Relaxed structures: Imma BaPbO3(110) on P63mc AlN(10-10)

2 cells of BaPbO3(110) on 4 of AlN(10-10), with [001] along [1-210]; the film is strained by +1.5% and −4.6% in the plane and +1.5% along its normal. The learned potential PET-MAD placed the film on the substrate, for up to three pairs of terminations. DFT then relaxed up to 6 Å on each side of the interface, with the rest of the substrate held and the rest of the film rigid, and the same atoms of each slab alone.

The interface (56 Al, 18 Ba, 56 N, 54 O and 18 Pb atoms), relaxed in r2SCAN+rVV10:
202
Lattice="6.2031 0 0 0 9.9436 0 0 0 56" pbc="T T F"
N 3.1 3.088 7.332
N 6.202 3.088 7.332
N 3.1 8.06 7.332
N 6.202 8.06 7.332
Al 3.099 4.838 7.528
Al 6.2 4.838 7.528
Al 3.099 9.81 7.528
Al 6.2 9.81 7.528
Al 1.55 2.504 8.098
Al 4.652 2.504 8.098
Al 1.55 7.476 8.098
Al 4.652 7.476 8.098
N 1.548 0.605 8.161
N 4.65 0.605 8.161
N 1.548 5.576 8.161
N 4.65 5.576 8.161
N 1.55 3.065 9.972
N 4.651 3.065 9.972
Al 1.55 4.949 10.007
Al 4.651 4.949 10.007
N 1.55 8.037 9.972
N 4.651 8.037 9.972
Al 1.55 9.921 10.007
Al 4.651 9.921 10.007
N 3.1 0.586 10.858
N 6.202 0.586 10.858
Al 3.101 2.49 10.854
Al 6.202 2.49 10.854
N 3.1 5.558 10.858
N 6.202 5.558 10.858
Al 3.101 7.461 10.854
Al 6.202 7.461 10.854
N 0 3.066 12.652
N 3.102 3.066 12.652
Al 0 4.963 12.652
Al 3.102 4.963 12.652
N 0 8.038 12.652
N 3.102 8.038 12.652
Al 0 9.935 12.652
Al 3.102 9.935 12.652
N 1.551 0.58 13.548
N 4.652 0.58 13.548
Al 1.551 2.478 13.548
Al 4.652 2.478 13.548
N 1.551 5.552 13.548
N 4.652 5.552 13.548
Al 1.551 7.449 13.548
Al 4.652 7.449 13.548
N 1.551 3.066 15.338
N 4.652 3.066 15.338
Al 1.551 4.963 15.338
Al 4.652 4.963 15.338
N 1.551 8.038 15.338
N 4.652 8.038 15.338
Al 1.551 9.935 15.338
Al 4.652 9.935 15.338
N 0 0.58 16.234
N 3.102 0.58 16.234
Al 0 2.478 16.234
Al 3.102 2.478 16.234
N 0 5.552 16.234
N 3.102 5.552 16.234
Al 0 7.449 16.234
Al 3.102 7.449 16.234
N 0 3.066 18.024
N 3.102 3.066 18.024
Al 0 4.963 18.024
Al 3.102 4.963 18.024
N 0 8.038 18.024
N 3.102 8.038 18.024
Al 0 9.935 18.024
Al 3.102 9.935 18.024
N 1.551 0.58 18.92
N 4.652 0.58 18.92
Al 1.551 2.478 18.92
Al 4.652 2.478 18.92
N 1.551 5.552 18.92
N 4.652 5.552 18.92
Al 1.551 7.449 18.92
Al 4.652 7.449 18.92
N 1.556 3.083 20.695
N 4.654 3.071 20.716
Al 1.558 4.986 20.725
Al 4.65 4.977 20.728
N 1.554 8.029 20.73
N 4.655 8.031 20.725
Al 1.561 9.921 20.706
Al 4.645 9.924 20.697
N 6.201 0.591 21.544
N 3.107 0.577 21.585
Al 0.025 2.485 21.572
Al 3.084 2.472 21.574
N 0.002 5.553 21.606
N 3.104 5.559 21.621
Al 0 7.442 21.646
Al 3.107 7.451 21.657
Al 6.191 9.924 23.317
N 0.036 3.101 23.388
N 3.084 3.109 23.376
Al 0.013 4.993 23.444
Al 3.115 9.925 23.425
Al 3.097 5 23.466
N 3.122 8.037 23.464
N 6.196 8.044 23.453
Al 4.652 2.413 23.937
N 1.536 0.63 24.084
N 4.668 0.652 24.204
N 1.544 5.602 24.232
N 4.668 5.567 24.231
Al 1.58 2.456 24.283
Al 1.558 7.445 24.375
Al 4.66 7.414 24.387
O 1.56 2.64 26.046
O 4.744 7.938 26.099
O 1.524 8.001 26.066
Ba 0.075 0.289 26.374
Pb 0.184 4.023 27.052
Pb 3.155 8.64 27.249
O 1.849 0.038 28.287
O 5.88 2.227 28.299
O 4.755 4.885 28.336
Ba 3.164 2.342 28.457
Ba 0.066 7.157 28.513
O 4.765 9.486 28.544
O 1.547 4.572 28.627
O 2.689 7.364 28.798
Pb 0.086 0.64 29.699
Pb 3.187 5.55 29.673
O 1.687 1.667 30.682
O 4.814 6.561 30.742
Ba 0.072 3.938 30.919
O 3.591 3.858 30.88
O 0.504 8.872 30.873
Ba 3.198 8.895 30.949
O 4.791 1.234 31.137
O 1.686 6.146 31.187
Pb 3.179 2.251 32.185
Pb 0.078 7.223 32.185
O 1.571 3.301 33.203
O 4.672 8.273 33.203
Ba 0.062 0.595 33.435
O 2.726 0.595 33.432
Ba 3.164 5.567 33.435
O 5.827 5.566 33.432
O 4.669 2.865 33.669
O 1.567 7.837 33.669
Pb 0.076 3.913 34.683
Pb 3.177 8.884 34.683
O 1.69 4.961 35.695
O 4.791 9.933 35.695
O 0.536 2.26 35.932
Ba 3.195 2.261 35.932
Ba 0.094 7.233 35.932
O 3.638 7.232 35.932
O 4.792 4.529 36.166
O 1.691 9.501 36.166
Pb 0.078 0.603 37.178
Pb 3.179 5.575 37.178
O 4.672 1.653 38.196
O 1.571 6.625 38.196
Ba 0.062 3.919 38.427
O 2.726 3.918 38.425
Ba 3.164 8.89 38.427
O 5.827 8.89 38.425
O 1.567 1.218 38.661
O 4.669 6.189 38.661
Pb 3.177 2.264 39.675
Pb 0.076 7.236 39.675
O 4.791 3.313 40.687
O 1.69 8.285 40.687
Ba 0.094 0.613 40.924
O 3.638 0.612 40.924
O 0.536 5.584 40.924
Ba 3.195 5.585 40.924
O 1.691 2.881 41.158
O 4.792 7.853 41.158
Pb 0.078 3.927 42.17
Pb 3.179 8.899 42.17
O 4.603 4.963 43.071
Ba 3.147 2.272 43.336
O 1.542 9.868 43.273
O 5.813 2.207 43.373
Ba 0.11 7.243 43.373
O 2.786 7.207 43.383
O 1.513 4.545 43.719
O 4.648 9.545 43.699
Pb 0.018 0.65 44.741
Pb 3.288 5.518 44.672
O 5.035 6.475 45.559
O 1.669 1.694 45.656
O 3.949 3.711 45.666
Ba 3.008 8.799 45.704
O 0.464 8.842 45.931
Ba 0.305 4.151 46.114
O 2.02 6.209 46.184
O 4.713 0.956 46.419
Pb 3.251 2.25 47.002
Pb 5.73 7.539 47.276
O 3.903 8.076 48.048
O 2.244 3.392 48.286
O 0.194 6.033 48.464
Ba 2.721 5.875 48.626

The strained slab of Imma BaPbO3(110) alone (18 Ba, 54 O and 18 Pb atoms), relaxed in r2SCAN+rVV10:
90
Lattice="6.2031 0 0 0 9.9436 0 0 0 36" pbc="T T F"
Ba 0.535 0.291 6.569
O 3.075 0.21 6.761
O 1.04 2.788 6.924
O 5.521 8.056 7.159
Pb 3.715 8.633 7.94
Pb 0.025 3.921 8.197
O 4.743 5.197 8.748
O 1.285 9.891 9.02
Ba 2.971 2.045 9.088
O 2.834 7.291 9.286
O 1.588 4.521 9.534
Ba 0.263 7.304 9.462
O 5.557 2.471 9.555
O 4.447 9.678 9.636
Pb -0.001 0.65 10.519
Pb 3.256 5.529 10.45
O 1.762 1.615 11.487
O 4.844 6.553 11.493
O 3.656 3.961 11.81
O 0.483 8.896 11.792
Ba 3.169 8.873 11.811
Ba 0.129 3.902 11.856
O 1.75 6.25 11.93
O 4.874 1.209 12.12
Pb 3.206 2.244 13.01
Pb 0.105 7.216 13.01
O 1.598 3.294 14.028
O 4.699 8.266 14.028
Ba 0.09 0.588 14.26
O 2.753 0.588 14.257
Ba 3.191 5.56 14.26
O 5.854 5.56 14.257
O 4.696 2.858 14.494
O 1.595 7.83 14.494
Pb 0.103 3.906 15.508
Pb 3.204 8.877 15.508
O 1.717 4.954 16.52
O 4.818 9.926 16.52
O 0.564 2.253 16.757
Ba 3.222 2.254 16.757
Ba 0.121 7.226 16.757
O 3.665 7.225 16.757
O 4.819 4.522 16.991
O 1.718 9.494 16.991
Pb 0.105 0.596 18.003
Pb 3.206 5.568 18.003
O 4.699 1.646 19.021
O 1.598 6.618 19.021
O 2.753 3.912 19.25
O 5.854 8.883 19.25
Ba 0.09 3.912 19.252
Ba 3.191 8.883 19.252
O 1.595 1.211 19.486
O 4.696 6.182 19.486
Pb 3.204 2.258 20.5
Pb 0.103 7.229 20.5
O 4.818 3.306 21.512
O 1.717 8.278 21.512
Ba 0.121 0.606 21.749
O 3.665 0.605 21.749
O 0.564 5.577 21.749
Ba 3.222 5.578 21.749
O 1.718 2.874 21.984
O 4.819 7.846 21.984
Pb 0.105 3.92 22.995
Pb 3.206 8.892 22.995
O 4.63 4.957 23.897
O 1.569 9.861 24.099
O 5.84 2.2 24.199
Ba 3.175 2.265 24.161
Ba 0.137 7.236 24.198
O 2.813 7.2 24.208
O 1.54 4.538 24.544
O 4.675 9.538 24.524
Pb 3.316 5.511 25.497
Pb 0.046 0.643 25.567
O 5.062 6.468 26.384
O 1.696 1.687 26.482
O 3.977 3.704 26.491
Ba 3.035 8.792 26.529
O 0.492 8.835 26.756
Ba 0.332 4.144 26.94
O 2.047 6.202 27.009
O 4.74 0.949 27.244
Pb 3.278 2.243 27.827
Pb 5.757 7.532 28.101
O 3.93 8.069 28.873
O 2.272 3.385 29.111
O 0.221 6.027 29.289
Ba 2.748 5.868 29.451
